Relaxed structures: CdIn4Sb4S

Films of CdIn4Sb4S with (11-20) faces were cut to different thicknesses. Each has the bulk's composition, and bare surfaces. Indices refer to the conventional cell of the ordered crystal (R3m). The in-plane lattice was held at the bulk's, and all atoms relaxed.

CdIn4Sb4S (R3m), relaxed in r2SCAN+D3(BJ)-ATM:
{"group": "R3m", "cell": {"a": 4.553, "c": 55.071}, "sites": [["Cd", "3a", 0, 0, 0.0002], ["In", "3a", 0, 0, 0.1968], ["In", "3a", 0, 0, 0.3925], ["In", "3a", 0, 0, 0.5991], ["In", "3a", 0, 0, 0.7945], ["S", "3a", 0, 0, 0.347], ["Sb", "3a", 0, 0, 0.1454], ["Sb", "3a", 0, 0, 0.5477], ["Sb", "3a", 0, 0, 0.7431], ["Sb", "3a", 0, 0, 0.9498]]}

The (11-20) surface of CdIn4Sb4S (R3m), 4.5 Å film, relaxed in r2SCAN:
20
Lattice="18.6279 -0.0004 0 -1.1226 7.8413 0 0 0 15.2719" pbc="T T F"
Sb 9.905 3.013 6.105
Sb 2.215 4.356 6.117
Sb 13.191 6.229 6.071
Sb 5.509 7.592 6.096
S 17.42 1.412 6.825
In 7.458 2.174 7.286
Cd -0.198 3.735 7.292
In 10.738 5.441 7.28
In 3.044 6.795 7.266
In 15.158 0.683 7.442
In 14.596 4.604 7.83
In 11.3 1.52 7.992
In 3.605 2.874 8.006
In 6.897 6.095 7.986
Cd -0.759 7.656 7.98
S 16.858 5.333 8.447
Sb 2.776 0.435 9.155
Sb 13.752 2.309 9.201
Sb 6.07 3.671 9.176
Sb 9.344 6.933 9.167

The (11-20) surface of CdIn4Sb4S (R3m), 4.5 Å film, relaxed in PBEsol:
20
Lattice="18.5109 0 0 -1.1154 7.7908 0 0 0 15.2719" pbc="T T F"
Sb 9.834 3.006 6.102
Sb 2.192 4.327 6.112
Sb 13.108 6.194 6.071
Sb 5.467 7.539 6.093
S 17.33 1.403 6.812
In 7.414 2.149 7.301
Cd -0.202 3.707 7.294
In 10.674 5.411 7.297
In 3.024 6.744 7.282
In 15.069 0.687 7.442
In 14.512 4.582 7.83
In 11.232 1.515 7.975
In 3.582 2.848 7.99
In 6.857 6.045 7.97
Cd -0.76 7.602 7.978
S 16.772 5.298 8.46
Sb 2.75 0.432 9.159
Sb 13.665 2.298 9.201
Sb 6.024 3.643 9.179
Sb 9.277 6.901 9.17

The (11-20) surface of CdIn4Sb4S (R3m), 4.5 Å film, relaxed in r2SCAN+D3(BJ)-ATM:
20
Lattice="18.5435 -0.001 0 -1.1178 7.8074 0 0 0 15.2719" pbc="T T F"
Sb 9.861 2.999 6.095
Sb 2.209 4.328 6.108
Sb 13.13 6.204 6.06
Sb 5.487 7.556 6.085
S 17.341 1.408 6.809
In 7.423 2.164 7.286
Cd -0.197 3.724 7.294
In 10.686 5.42 7.278
In 3.03 6.761 7.262
In 15.084 0.683 7.441
In 14.526 4.587 7.831
In 11.245 1.516 7.994
In 3.589 2.858 8.009
In 6.864 6.067 7.986
Cd -0.756 7.628 7.978
S 16.782 5.312 8.463
Sb 2.768 0.424 9.164
Sb 13.689 2.301 9.212
Sb 6.046 3.652 9.187
Sb 9.302 6.903 9.177

The (11-20) surface of CdIn4Sb4S (R3m), 6.8 Å film, relaxed in r2SCAN:
30
Lattice="18.6279 -0.0004 0 -1.1226 7.8413 0 0 0 17.5439" pbc="T T F"
Sb 10.128 2.738 6.145
Sb 2.272 4.212 6.179
Sb 13.546 5.891 6.157
Sb 5.68 7.379 6.164
S 17.518 1.365 6.731
In 7.454 2.175 6.88
In 10.845 5.355 6.883
In 2.997 6.822 6.893
In 15.187 0.667 6.957
Cd -0.301 3.803 7.096
Cd 18.562 0.091 8.772
Sb 2.694 0.537 8.772
In 10.919 1.888 8.772
Sb 13.763 2.276 8.772
In 3.161 3.372 8.772
Sb 6.025 3.7 8.772
In 14.422 5.066 8.772
S 16.962 5.296 8.772
In 6.522 6.522 8.772
Sb 9.391 6.887 8.772
Cd -0.301 3.803 10.448
In 15.187 0.667 10.587
In 7.454 2.175 10.664
In 10.845 5.355 10.661
In 2.997 6.822 10.651
S 17.518 1.365 10.813
Sb 10.128 2.738 11.399
Sb 2.272 4.212 11.365
Sb 13.546 5.891 11.387
Sb 5.68 7.379 11.38

The (11-20) surface of CdIn4Sb4S (R3m), 6.8 Å film, relaxed in PBEsol:
30
Lattice="18.5109 0 0 -1.1154 7.7908 0 0 0 17.5439" pbc="T T F"
Sb 10.069 2.711 6.151
Sb 2.253 4.181 6.186
Sb 13.472 5.841 6.167
Sb 5.644 7.323 6.171
S 17.427 1.355 6.737
In 7.411 2.155 6.905
In 10.786 5.315 6.911
In 2.973 6.777 6.921
In 15.096 0.657 6.984
Cd -0.295 3.767 7.13
Cd 18.425 0.098 8.772
Sb 2.658 0.549 8.772
In 10.833 1.89 8.772
Sb 13.666 2.275 8.772
In 3.128 3.372 8.772
Sb 5.977 3.685 8.772
In 14.339 5.05 8.772
S 16.875 5.275 8.772
In 6.463 6.498 8.772
Sb 9.32 6.849 8.772
Cd -0.295 3.767 10.414
In 15.096 0.657 10.56
In 7.411 2.155 10.639
In 10.786 5.315 10.633
In 2.973 6.777 10.623
S 17.427 1.355 10.807
Sb 10.069 2.711 11.393
Sb 2.253 4.181 11.358
Sb 13.472 5.841 11.377
Sb 5.644 7.323 11.373

The (11-20) surface of CdIn4Sb4S (R3m), 6.8 Å film, relaxed in r2SCAN+D3(BJ)-ATM:
30
Lattice="18.5435 -0.001 0 -1.1178 7.8074 0 0 0 17.5439" pbc="T T F"
Sb 10.085 2.721 6.143
Sb 2.264 4.186 6.177
Sb 13.49 5.86 6.155
Sb 5.661 7.34 6.162
S 17.444 1.359 6.73
In 7.418 2.166 6.879
In 10.794 5.334 6.882
In 2.983 6.791 6.893
In 15.115 0.665 6.957
Cd -0.303 3.794 7.099
Cd 18.475 0.093 8.772
Sb 2.682 0.532 8.772
In 10.862 1.885 8.772
Sb 13.697 2.267 8.772
In 3.141 3.36 8.772
Sb 5.996 3.683 8.772
In 14.35 5.05 8.772
S 16.885 5.277 8.772
In 6.489 6.497 8.772
Sb 9.349 6.858 8.772
Cd -0.303 3.794 10.445
In 15.115 0.665 10.587
In 7.418 2.166 10.664
In 10.794 5.334 10.662
In 2.983 6.791 10.651
S 17.444 1.359 10.814
Sb 10.085 2.721 11.401
Sb 2.264 4.186 11.367
Sb 13.49 5.86 11.389
Sb 5.661 7.34 11.382

The (11-20) surface of CdIn4Sb4S (R3m), 9.1 Å film, relaxed in r2SCAN:
40
Lattice="18.6279 -0.0004 0 -1.1226 7.8413 0 0 0 19.8158" pbc="T T F"
Sb 10.156 2.736 6.091
Sb 2.225 4.218 6.113
Sb 13.539 5.93 6.054
Sb 5.62 7.403 6.067
S 17.542 1.366 6.863
In 7.529 2.109 6.977
In 10.908 5.304 6.968
In 3.012 6.761 6.999
In 15.235 0.598 7.136
Cd -0.234 3.8 7.302
In 3.284 3.23 8.549
In 14.485 4.946 8.549
In 6.593 6.409 8.541
In 11.044 1.777 8.614
Cd 18.613 0.051 8.773
Sb 6.1 3.627 8.85
Sb 9.414 6.827 8.797
Sb 2.741 0.457 8.881
Sb 13.851 2.206 8.928
S 16.975 5.266 8.881
S 17.536 1.345 10.935
Sb 2.18 4.377 10.934
Sb 13.289 6.126 10.888
Sb 9.975 2.907 11.019
Cd 18.051 3.972 11.043
Sb 5.539 7.547 10.966
In 10.482 5.698 11.202
In 15.046 1.025 11.267
In 7.154 2.488 11.275
In 2.723 7.151 11.267
Cd -0.796 7.72 12.514
In 14.673 4.518 12.68
In 11.469 1.383 12.848
In 3.573 2.84 12.817
In 6.968 6.029 12.839
S 16.981 5.286 12.953
Sb 2.786 0.297 13.703
Sb 6.181 3.482 13.749
Sb 9.595 6.657 13.725
Sb 14.1 2.01 13.762

The (11-20) surface of CdIn4Sb4S (R3m), 9.1 Å film, relaxed in PBEsol:
40
Lattice="18.5109 0 0 -1.1154 7.7908 0 0 0 19.8158" pbc="T T F"
Sb 10.098 2.716 6.101
Sb 2.198 4.188 6.123
Sb 13.458 5.897 6.059
Sb 5.571 7.354 6.073
S 17.449 1.359 6.892
In 7.492 2.085 7.013
In 10.852 5.264 7.005
In 2.986 6.709 7.039
In 15.143 0.589 7.187
Cd -0.226 3.764 7.349
In 3.263 3.211 8.544
In 14.403 4.919 8.54
In 6.542 6.37 8.534
In 10.968 1.771 8.618
Cd 18.485 0.055 8.796
Sb 9.346 6.786 8.81
Sb 2.715 0.456 8.907
Sb 6.06 3.602 8.868
S 16.884 5.243 8.891
Sb 13.757 2.201 8.959
S 17.442 1.348 10.924
Sb 2.157 4.352 10.909
Sb 13.2 6.096 10.857
Sb 5.502 7.498 10.947
Sb 9.903 2.891 11.006
Cd 17.928 3.95 11.02
In 10.411 5.667 11.198
In 14.961 1.024 11.276
In 7.1 2.474 11.282
In 2.706 7.107 11.272
Cd -0.783 7.66 12.466
In 14.586 4.484 12.629
In 11.409 1.369 12.811
In 3.544 2.814 12.777
In 6.934 5.98 12.803
S 16.892 5.254 12.924
Sb 2.756 0.292 13.693
Sb 6.129 3.458 13.743
Sb 9.541 6.611 13.715
Sb 14.015 2.002 13.756

The (11-20) surface of CdIn4Sb4S (R3m), 9.1 Å film, relaxed in r2SCAN+D3(BJ)-ATM:
40
Lattice="18.5435 -0.001 0 -1.1178 7.8074 0 0 0 19.8158" pbc="T T F"
Sb 10.114 2.721 6.089
Sb 2.216 4.194 6.111
Sb 13.481 5.903 6.051
Sb 5.595 7.368 6.064
S 17.467 1.36 6.866
In 7.495 2.099 6.984
In 10.858 5.281 6.974
In 2.996 6.73 7.006
In 15.163 0.595 7.146
Cd -0.231 3.787 7.315
In 3.27 3.215 8.546
In 14.416 4.926 8.545
In 6.56 6.383 8.538
In 10.99 1.773 8.613
Cd 18.526 0.049 8.778
Sb 9.37 6.798 8.803
Sb 2.73 0.453 8.89
Sb 13.786 2.197 8.937
Sb 6.074 3.61 8.857
S 16.899 5.245 8.891
S 17.457 1.341 10.924
Sb 2.171 4.356 10.926
Sb 13.227 6.101 10.878
Sb 9.929 2.895 11.013
Cd 17.967 3.953 11.038
Sb 5.515 7.514 10.958
In 10.431 5.676 11.203
In 14.975 1.022 11.271
In 7.119 2.479 11.278
In 2.711 7.119 11.27
Cd -0.79 7.69 12.501
In 14.604 4.498 12.67
In 11.417 1.378 12.842
In 3.555 2.826 12.81
In 6.936 6.003 12.832
S 16.908 5.264 12.95
Sb 2.775 0.29 13.705
Sb 9.555 6.625 13.727
Sb 14.04 1.999 13.765
Sb 6.154 3.464 13.752
